Relaxed structures from a DFT study of Mg on Ga's site at the threading mixed (a+c) dislocation in GaN (P63mc)

They can include metastable forms and reference structures, such as a clean host or a free molecule. Learned potentials proposed many of the starting structures, and made any amorphous part.

The defect in the dipole's cell (Ga335MgN336, charge -1), relaxed in r2SCAN:
672
Lattice="19.2073 -19.3712 2.4399 18.9034 19.3712 -3.2153 0 0 10.3674" pbc="T T T"
N 16.951 12.001 -1.866
N 21.708 9.217 -1.772
N 20.168 11.987 -1.756
N 23.336 11.997 -1.793
N 15.476 14.854 -1.811
N 18.728 14.771 -1.659
Ga 13.675 10.176 -1.551
N 21.922 14.764 -1.637
Ga 28.052 7.439 -1.501
Ga 26.454 10.158 -1.372
N 20.632 17.537 -1.433
N 17.456 17.574 -1.446
Ga 16.892 10.125 -1.274
Ga 15.335 12.959 -1.318
Ga 24.918 7.424 -1.197
Ga 23.301 10.159 -1.178
Ga 24.94 12.914 -1.186
Ga 26.629 4.718 -1.113
Ga 18.548 7.355 -1.136
Ga 21.76 7.389 -1.08
Ga 20.115 10.136 -1.146
Ga 18.573 12.903 -1.128
Ga 21.775 12.908 -1.089
Ga 17.154 15.704 -1.001
Ga 20.339 4.615 -0.904
Ga 23.517 4.648 -0.927
Ga 20.36 15.674 -0.939
Ga 28.591 2.104 -0.777
Ga 25.468 1.917 -0.679
Ga 19.084 18.455 -0.717
Ga 35.353 0.979 -0.639
Ga 32.253 1.227 -0.637
Ga 19.147 1.824 -0.613
Ga 22.309 1.867 -0.62
Ga 30.304 -0.468 -0.451
N 32.595 4.779 -0.466
Ga 21.064 -0.926 -0.284
Ga 24.226 -0.885 -0.308
Ga 27.365 -0.8 -0.315
N 7.082 4.644 -0.281
Ga 34.163 3.811 -0.16
Ga 12.852 0.538 -0.121
N 10.353 4.579 -0.112
N 8.861 7.401 -0.062
Ga 26.217 -3.624 0.035
Ga 9.884 0.841 0.032
Ga 3.572 0.92 0.048
Ga 6.735 0.912 0.038
N 31.304 -4.38 0.117
N 10.521 10.214 0.1
N 12.117 7.331 0.221
Ga 16.794 -3.801 0.318
Ga 29.493 -3.527 0.253
Ga 5.445 3.698 0.261
Ga 8.654 3.666 0.331
N 29.569 4.781 0.27
Ga 28.024 -6.365 0.364
N 13.71 4.416 0.403
N 27.99 7.467 0.435
N 13.719 10.188 0.422
Ga 7.21 6.473 0.453
Ga 11.926 3.578 0.559
Mg 31.209 3.721 0.566
Ga 10.427 6.418 0.64
N 15.327 7.289 0.594
N 26.407 10.183 0.571
N 15.373 12.974 0.65
Ga 31.271 -6.273 0.726
N 12.2 -4.774 0.72
N 24.892 7.42 0.748
N 16.915 10.128 0.692
Ga 15.396 -6.592 0.825
N 26.589 4.69 0.825
N 18.564 7.334 0.828
N 20.114 10.137 0.811
N 23.278 10.169 0.772
N 18.572 12.919 0.832
N 24.895 12.947 0.763
N 10.639 -7.437 0.877
N 17.131 4.508 0.935
Ga 29.625 6.542 0.864
N 21.76 7.377 0.875
Ga 12.079 9.214 0.867
N 21.75 12.93 0.865
N 33.477 -1.631 1.004
N 23.524 4.622 1.023
Ga 13.671 6.294 1.018
N 17.133 15.729 0.959
N 20.325 15.705 1.017
N 20.363 4.583 1.056
Ga 28.023 9.261 1.054
Ga 13.689 12.068 1.072
N 7.549 -7.388 1.233
Ga 13.844 -4.073 1.181
N 28.651 2.013 1.169
Ga 15.273 9.182 1.19
N 19.047 18.495 1.237
Ga 12.273 -6.59 1.326
N 9.225 -4.665 1.264
Ga 33.128 -3.511 1.25
N 35.367 1.03 1.32
N 32.237 1.388 1.299
N 19.172 1.781 1.346
N 22.336 1.833 1.338
N 25.5 1.872 1.279
Ga 26.513 6.532 1.312
Ga 24.882 9.248 1.341
N 16.016 1.636 1.362
Ga 28.237 3.866 1.388
Ga 16.951 6.405 1.409
Ga 18.509 9.204 1.407
Ga 16.93 11.988 1.35
Ga 23.34 11.992 1.44
Ga 15.445 14.808 1.399
Ga 10.691 -9.246 1.491
N 6.159 -4.607 1.494
N 30.291 -0.502 1.46
Ga 23.377 6.479 1.525
Ga 21.718 9.227 1.457
Ga 20.156 11.979 1.469
N 11.205 -1.986 1.564
N 24.249 -0.925 1.647
N 27.381 -0.85 1.634
Ga 15.619 3.507 1.601
Ga 20.192 6.453 1.555
Ga 18.701 14.748 1.562
Ga 21.903 14.747 1.592
N 8.06 -1.849 1.682
N 14.771 -1.36 1.711
N 17.909 -1.058 1.73
N 21.086 -0.966 1.673
Ga 35.141 -0.848 1.739
Ga 25.15 3.734 1.693
Ga 9.164 -6.507 1.775
Ga 10.83 -3.825 1.846
N 4.898 -1.831 1.758
N 12.835 0.567 1.809
Ga 18.817 3.653 1.754
Ga 22.004 3.699 1.779
N 34.121 3.874 1.785
Ga 17.431 17.539 1.779
Ga 20.603 17.514 1.793
Ga 32.097 -0.536 1.892
N 19.876 -3.751 2.026
N 23.036 -3.712 1.953
N 26.246 -3.67 1.997
N 3.598 0.944 2.003
N 6.759 0.94 1.993
N 9.899 0.882 1.983
Ga 27.177 1.048 2.003
N 23.075 -14.722 2.119
Ga 7.767 -3.71 2.132
Ga 17.676 0.828 2.113
Ga 20.814 0.91 2.089
Ga 23.981 0.953 2.059
Ga 30.386 1.623 2.117
Ga 33.861 2.028 2.112
N 19.911 -14.719 2.181
N 21.623 -6.486 2.191
N 24.817 -6.456 2.177
N 29.522 -3.554 2.205
N 5.47 3.722 2.219
N 21.631 -11.977 2.264
N 24.829 -11.964 2.251
N 23.269 -9.222 2.261
N 26.487 -9.192 2.322
N 28.058 -6.391 2.33
N 16.771 -3.882 2.255
Ga 4.63 -3.692 2.252
Ga 14.656 0.577 2.257
N 8.685 3.701 2.294
N 16.808 -14.655 2.358
N 18.473 -11.966 2.417
N 20.091 -9.245 2.354
N 18.471 -6.539 2.37
Ga 19.561 -1.885 2.447
Ga 22.725 -1.838 2.395
Ga 25.892 -1.783 2.394
Ga 29.067 -1.645 2.374
Ga 12.886 -1.41 2.41
Ga 9.709 -1.004 2.385
Ga 6.522 -0.93 2.449
N 7.232 6.491 2.413
Ga 19.615 -18.45 2.518
Ga 16.396 -2.036 2.537
Ga 3.348 -0.922 2.486
N 11.959 3.597 2.517
N 16.93 -9.257 2.608
N 30.984 3.666 2.569
N 10.463 6.434 2.607
Ga 21.479 -15.681 2.718
N 15.321 -11.939 2.729
N 31.338 -6.283 2.704
Ga 21.495 -4.622 2.695
Ga 24.675 -4.578 2.676
Ga 11.566 1.699 2.716
Ga 2.046 1.85 2.728
Ga 8.386 1.819 2.724
Ga 5.214 1.852 2.709
Ga 18.343 -15.673 2.825
Ga 23.221 -12.904 2.849
Ga 23.238 -7.368 2.846
N 15.336 -6.558 2.764
Ga 27.935 -4.484 2.807
Ga 32.561 4.643 2.795
N 29.529 6.52 2.815
N 12.115 9.204 2.84
Ga 20.057 -12.917 2.931
Ga 21.694 -10.152 2.934
Ga 24.874 -10.121 2.911
Ga 20.086 -7.411 2.949
Ga 26.444 -7.319 2.904
Ga 18.389 -4.686 2.859
Ga 7.099 4.617 2.94
Ga 28.084 -10.106 3.037
N 13.779 -9.238 2.996
N 13.725 -3.777 2.997
N 13.733 6.304 2.997
N 27.964 9.24 2.997
N 13.714 12.074 3.046
Ga 18.544 -10.164 3.107
Ga 29.678 -7.263 3.141
Ga 10.359 4.535 3.101
Ga 16.924 -12.884 3.151
N 12.197 -11.895 3.175
Ga 16.962 -7.446 3.227
N 33.112 -3.525 3.201
Ga 8.849 7.385 3.154
N 15.304 9.177 3.163
N 12.211 -6.526 3.266
Ga 15.316 -4.723 3.325
N 28.068 3.726 3.344
N 26.438 6.487 3.259
N 24.848 9.234 3.289
Ga 10.487 10.203 3.312
N 16.952 11.999 3.318
Ga 15.398 -10.16 3.428
N 10.634 -9.205 3.431
Ga 31.344 -4.405 3.35
N 16.976 6.383 3.376
Ga 12.078 7.306 3.431
N 18.522 9.198 3.368
N 21.708 9.217 3.411
N 20.169 11.987 3.427
N 23.336 11.997 3.391
N 15.479 14.847 3.371
Ga 13.796 -12.873 3.546
N 15.54 3.523 3.534
Ga 29.69 4.713 3.5
N 20.177 6.429 3.512
N 23.333 6.449 3.476
N 18.729 14.77 3.525
N 21.923 14.764 3.547
N 25.059 3.676 3.639
Ga 13.756 4.424 3.643
Ga 13.675 10.175 3.633
Ga 13.835 -7.452 3.66
N 9.103 -6.462 3.719
N 35.113 -0.811 3.69
N 18.766 3.622 3.712
N 21.943 3.655 3.733
Ga 28.044 7.437 3.668
N 17.457 17.571 3.738
N 10.734 -3.738 3.782
N 32.085 -0.551 3.825
Ga 15.294 7.297 3.805
Ga 26.453 10.158 3.809
N 20.633 17.536 3.75
Ga 12.26 -10.126 3.852
Ga 16.892 10.124 3.91
Ga 15.337 12.955 3.866
Ga 12.348 -4.731 3.965
N 20.755 0.86 4.043
N 23.907 0.895 4.015
N 27.085 0.969 3.965
N 30.278 1.34 4.024
Ga 18.547 7.354 4.048
Ga 24.915 7.423 3.985
Ga 20.115 10.135 4.037
Ga 23.301 10.159 4.005
Ga 24.94 12.914 3.997
Ga 10.706 -7.423 4.12
N 7.701 -3.659 4.078
N 17.625 0.789 4.063
N 33.845 2.094 4.061
Ga 17.085 4.559 4.149
Ga 26.618 4.714 4.061
Ga 21.759 7.389 4.103
Ga 18.573 12.902 4.056
Ga 21.775 12.908 4.095
N 4.58 -3.652 4.204
Ga 33.464 -1.712 4.217
N 14.619 0.551 4.19
Ga 17.154 15.702 4.182
Ga 20.36 15.673 4.244
N 22.67 -1.891 4.349
N 25.837 -1.847 4.349
N 28.979 -1.762 4.332
N 12.829 -1.327 4.346
N 9.65 -0.952 4.345
Ga 20.337 4.615 4.28
Ga 23.511 4.648 4.255
N 19.509 -1.939 4.402
N 3.3 -0.882 4.44
N 6.466 -0.884 4.405
Ga 28.58 2.098 4.416
N 19.636 -18.419 4.474
Ga 7.577 -7.391 4.473
Ga 9.254 -4.693 4.507
N 16.393 -2.113 4.488
Ga 35.338 0.984 4.545
Ga 25.463 1.914 4.503
Ga 19.085 18.454 4.466
N 21.445 -4.662 4.647
N 24.644 -4.616 4.636
Ga 32.204 1.277 4.58
Ga 15.991 1.712 4.584
Ga 19.146 1.824 4.571
Ga 22.307 1.867 4.564
N 21.494 -15.658 4.672
Ga 6.153 -4.624 4.729
Ga 30.311 -0.503 4.725
N 11.503 1.783 4.675
N 2.002 1.89 4.681
N 5.172 1.892 4.664
N 8.348 1.867 4.681
N 18.338 -15.638 4.775
N 23.232 -12.888 4.804
N 23.219 -7.384 4.801
N 18.314 -4.741 4.804
N 27.921 -4.541 4.778
Ga 11.152 -2.074 4.797
N 32.554 4.798 4.76
N 20.053 -12.899 4.881
N 21.682 -10.148 4.885
N 24.881 -10.118 4.87
N 20.045 -7.428 4.896
N 26.448 -7.338 4.869
Ga 8.028 -1.884 4.909
Ga 14.74 -1.282 4.948
Ga 21.064 -0.926 4.899
Ga 24.226 -0.887 4.876
Ga 27.366 -0.805 4.866
N 7.08 4.644 4.902
N 28.108 -10.108 5.004
Ga 4.868 -1.854 4.986
Ga 17.888 -0.998 4.952
Ga 34.15 3.806 5.023
N 16.902 -12.858 5.094
N 18.514 -10.16 5.052
N 29.713 -7.283 5.115
Ga 12.852 0.538 5.063
N 10.352 4.579 5.072
N 8.861 7.401 5.122
Ga 18.096 -17.5 5.233
N 16.898 -7.474 5.171
Ga 23.013 -3.676 5.18
Ga 26.216 -3.627 5.218
Ga 9.884 0.841 5.215
Ga 3.569 0.921 5.231
Ga 6.734 0.912 5.222
Ga 23.103 -14.749 5.348
N 15.203 -4.814 5.262
N 31.304 -4.384 5.302
Ga 19.863 -3.712 5.258
N 10.521 10.214 5.284
Ga 19.945 -14.753 5.416
N 15.348 -10.168 5.371
Ga 21.622 -6.461 5.423
Ga 24.801 -6.427 5.403
Ga 29.488 -3.533 5.437
Ga 5.443 3.698 5.444
N 29.523 4.812 5.446
N 12.116 7.331 5.405
N 13.734 -12.867 5.498
Ga 21.655 -11.99 5.497
Ga 24.836 -11.974 5.476
Ga 23.273 -9.213 5.49
Ga 26.473 -9.186 5.544
Ga 28.023 -6.368 5.548
Ga 16.793 -3.802 5.502
Ga 8.653 3.666 5.514
Ga 16.831 -14.704 5.6
Ga 20.114 -9.24 5.59
N 13.762 -7.482 5.601
Ga 18.492 -6.515 5.61
N 13.709 4.415 5.586
Ga 7.209 6.473 5.637
N 27.968 7.477 5.61
N 13.719 10.187 5.606
Ga 18.513 -11.989 5.655
Ga 11.925 3.578 5.742
N 12.195 -10.141 5.793
Ga 16.972 -9.278 5.847
Ga 10.427 6.418 5.824
N 15.326 7.289 5.778
N 26.401 10.187 5.754
N 15.373 12.972 5.834
Ga 31.271 -6.276 5.909
N 12.2 -4.775 5.904
Ga 31.175 4.109 5.852
N 24.887 7.421 5.932
N 16.915 10.127 5.876
N 24.893 12.948 5.946
Ga 15.367 -11.996 5.956
Ga 15.394 -6.595 6.009
N 26.586 4.694 6.004
N 18.563 7.334 6.012
N 20.113 10.137 5.995
N 23.276 10.17 5.956
N 18.572 12.918 6.016
N 21.749 12.93 6.048
N 10.639 -7.439 6.06
N 17.13 4.508 6.119
Ga 29.597 6.608 6.057
N 21.757 7.377 6.058
Ga 12.079 9.213 6.051
N 17.134 15.726 6.143
Ga 13.835 -9.28 6.238
N 33.484 -1.651 6.181
N 20.363 4.584 6.24
N 23.521 4.624 6.207
Ga 13.67 6.294 6.202
Ga 28.015 9.272 6.24
N 20.325 15.704 6.201
Ga 13.689 12.067 6.255
Ga 12.253 -11.95 6.413
N 7.548 -7.388 6.417
N 9.225 -4.666 6.447
Ga 13.843 -4.074 6.364
Ga 33.13 -3.525 6.428
N 28.647 2.018 6.362
Ga 15.273 9.181 6.374
N 19.047 18.493 6.42
Ga 12.272 -6.591 6.51
N 35.373 1.026 6.501
N 32.261 1.329 6.516
N 16.016 1.636 6.545
N 19.172 1.781 6.53
N 22.336 1.834 6.521
N 25.499 1.874 6.462
Ga 26.502 6.535 6.501
Ga 24.878 9.25 6.526
Ga 16.93 11.987 6.534
N 30.294 -0.513 6.643
Ga 28.198 3.853 6.602
Ga 16.951 6.405 6.593
Ga 18.508 9.203 6.59
Ga 21.716 9.227 6.641
Ga 23.339 11.993 6.624
Ga 15.445 14.806 6.584
Ga 10.689 -9.248 6.672
N 6.159 -4.607 6.677
N 11.205 -1.986 6.747
Ga 20.19 6.453 6.739
Ga 23.373 6.481 6.709
Ga 20.156 11.979 6.653
Ga 18.702 14.747 6.746
N 24.249 -0.924 6.831
N 27.381 -0.851 6.815
Ga 15.619 3.507 6.786
Ga 21.903 14.747 6.776
N 4.898 -1.832 6.941
N 8.06 -1.85 6.866
N 14.771 -1.36 6.894
N 17.909 -1.058 6.914
N 21.087 -0.966 6.856
Ga 35.142 -0.851 6.92
Ga 18.816 3.653 6.938
Ga 25.143 3.736 6.877
Ga 9.163 -6.508 6.959
Ga 10.83 -3.826 7.029
N 12.835 0.567 6.992
Ga 22.003 3.699 6.963
N 34.145 3.872 6.956
Ga 17.431 17.536 6.962
Ga 20.603 17.513 6.977
N 23.036 -3.711 7.137
Ga 32.108 -0.571 7.072
N 18.052 -17.454 7.186
N 19.876 -3.751 7.209
N 26.246 -3.67 7.181
N 3.599 0.943 7.186
N 6.76 0.94 7.176
N 9.899 0.882 7.167
Ga 23.98 0.954 7.243
Ga 27.171 1.043 7.186
Ga 30.395 1.565 7.234
N 23.071 -14.722 7.303
Ga 7.767 -3.71 7.315
Ga 17.676 0.828 7.297
Ga 20.814 0.911 7.273
Ga 33.868 2.025 7.29
N 19.902 -14.718 7.365
N 21.63 -11.977 7.448
N 24.828 -11.965 7.435
N 23.269 -9.222 7.445
N 21.623 -6.486 7.375
N 24.817 -6.455 7.361
N 16.771 -3.882 7.439
Ga 4.63 -3.692 7.436
N 29.521 -3.553 7.39
Ga 14.656 0.577 7.44
N 5.471 3.722 7.402
N 16.784 -14.65 7.543
N 20.091 -9.245 7.538
N 26.487 -9.192 7.506
N 28.058 -6.391 7.514
N 8.686 3.701 7.477
N 18.472 -11.966 7.601
N 18.472 -6.538 7.553
Ga 19.562 -1.885 7.63
Ga 22.725 -1.838 7.578
Ga 25.892 -1.783 7.577
Ga 29.065 -1.647 7.561
Ga 12.887 -1.41 7.593
Ga 9.709 -1.005 7.569
Ga 6.522 -0.931 7.633
N 7.233 6.492 7.597
Ga 19.609 -18.447 7.702
Ga 16.397 -2.036 7.721
Ga 3.348 -0.923 7.669
N 11.959 3.597 7.701
N 31.051 3.738 7.665
N 16.932 -9.255 7.789
N 10.463 6.434 7.791
Ga 21.474 -15.68 7.901
N 15.327 -11.931 7.901
N 15.336 -6.558 7.948
N 31.338 -6.284 7.888
Ga 21.495 -4.621 7.878
Ga 24.675 -4.578 7.859
Ga 11.566 1.699 7.9
Ga 2.048 1.85 7.911
Ga 8.387 1.819 7.908
Ga 5.214 1.852 7.892
Ga 18.33 -15.669 8.005
Ga 23.221 -12.904 8.032
Ga 23.238 -7.368 8.03
Ga 18.389 -4.685 8.042
Ga 27.934 -4.485 7.99
Ga 32.671 4.688 8.018
N 29.541 6.532 7.992
N 12.115 9.205 8.024
Ga 20.056 -12.916 8.115
Ga 21.694 -10.151 8.118
Ga 24.874 -10.121 8.095
Ga 20.087 -7.41 8.132
Ga 26.444 -7.319 8.088
Ga 7.099 4.617 8.124
Ga 28.084 -10.106 8.221
N 13.78 -9.238 8.179
N 13.725 -3.777 8.18
N 13.733 6.303 8.18
N 27.967 9.239 8.181
N 13.714 12.076 8.23
Ga 16.926 -12.881 8.337
Ga 18.546 -10.163 8.29
Ga 29.678 -7.263 8.325
Ga 10.359 4.535 8.284
Ga 8.85 7.385 8.338
N 15.304 9.178 8.347
N 12.185 -11.887 8.356
Ga 16.964 -7.443 8.411
N 12.21 -6.526 8.45
N 33.114 -3.53 8.382
N 26.446 6.489 8.445
Ga 15.316 -4.722 8.508
Ga 31.345 -4.407 8.534
N 28.09 3.742 8.53
N 24.849 9.234 8.472
Ga 10.488 10.205 8.496
Ga 15.405 -10.148 8.611
N 10.629 -9.202 8.614
N 16.976 6.383 8.559
Ga 12.078 7.306 8.614
N 18.521 9.199 8.552
Ga 13.818 -12.796 8.736
N 15.541 3.523 8.718
Ga 29.707 4.745 8.731
N 20.178 6.429 8.696
N 23.336 6.449 8.66
Ga 13.835 -7.449 8.844
N 25.07 3.681 8.823
Ga 13.757 4.424 8.827
N 9.101 -6.46 8.902
N 35.111 -0.817 8.873
N 18.768 3.623 8.896
N 21.947 3.656 8.917
Ga 12.258 -10.112 9.037
N 10.734 -3.738 8.966
N 32.073 -0.579 9.008
Ga 15.294 7.297 8.988
Ga 12.348 -4.73 9.149
N 27.093 0.976 9.146
N 17.625 0.789 9.246
N 20.757 0.861 9.226
N 23.911 0.898 9.198
N 30.32 1.403 9.178
N 33.87 2.085 9.235
Ga 10.705 -7.419 9.305
N 7.7 -3.658 9.262
Ga 17.086 4.559 9.332
N 4.58 -3.652 9.388
Ga 33.465 -1.723 9.405
N 14.62 0.551 9.374
N 22.671 -1.889 9.533
N 25.838 -1.843 9.532
N 28.983 -1.739 9.514
N 12.829 -1.328 9.53
N 9.65 -0.952 9.529
N 19.509 -1.938 9.585
N 3.3 -0.882 9.624
N 6.466 -0.884 9.589
N 19.639 -18.42 9.657
Ga 7.575 -7.387 9.658
Ga 9.254 -4.692 9.691
N 16.393 -2.113 9.672
N 21.446 -4.661 9.831
N 24.646 -4.614 9.819
Ga 15.991 1.712 9.768
N 5.173 1.892 9.847
N 21.497 -15.658 9.854
Ga 6.153 -4.623 9.913
N 11.503 1.783 9.858
N 2.006 1.889 9.864
N 8.348 1.867 9.865
N 18.347 -15.639 9.954
N 23.233 -12.888 9.987
N 23.22 -7.383 9.985
N 18.315 -4.74 9.988
N 27.924 -4.534 9.961
Ga 11.152 -2.073 9.981
N 20.055 -12.898 10.064
N 21.683 -10.148 10.069
N 24.881 -10.118 10.053
N 20.046 -7.427 10.08
N 26.449 -7.335 10.052
Ga 8.028 -1.884 10.092
Ga 14.74 -1.282 10.132
Ga 17.889 -0.997 10.136
N 18.516 -10.158 10.235
N 28.108 -10.108 10.187
Ga 4.868 -1.854 10.169
N 16.905 -12.855 10.278
N 29.714 -7.281 10.299
Ga 18.1 -17.501 10.415
N 16.9 -7.47 10.354
N 15.203 -4.812 10.446
Ga 19.864 -3.711 10.442
Ga 23.014 -3.675 10.364
Ga 23.105 -14.749 10.532
Ga 19.951 -14.753 10.599
N 15.354 -10.159 10.553
Ga 21.623 -6.46 10.607
Ga 24.802 -6.426 10.587
N 13.749 -12.834 10.666
Ga 21.656 -11.989 10.681
Ga 24.837 -11.973 10.66
Ga 23.274 -9.212 10.674
Ga 26.474 -9.184 10.728
Ga 16.852 -14.704 10.785
Ga 18.517 -11.987 10.84
Ga 20.115 -9.239 10.774
N 13.763 -7.479 10.784
Ga 18.493 -6.512 10.794
N 12.197 -10.135 10.975
Ga 16.977 -9.272 11.033
Ga 15.382 -11.98 11.157
Ga 13.838 -9.276 11.424
Ga 12.268 -11.94 11.608
N 18.062 -17.457 12.368
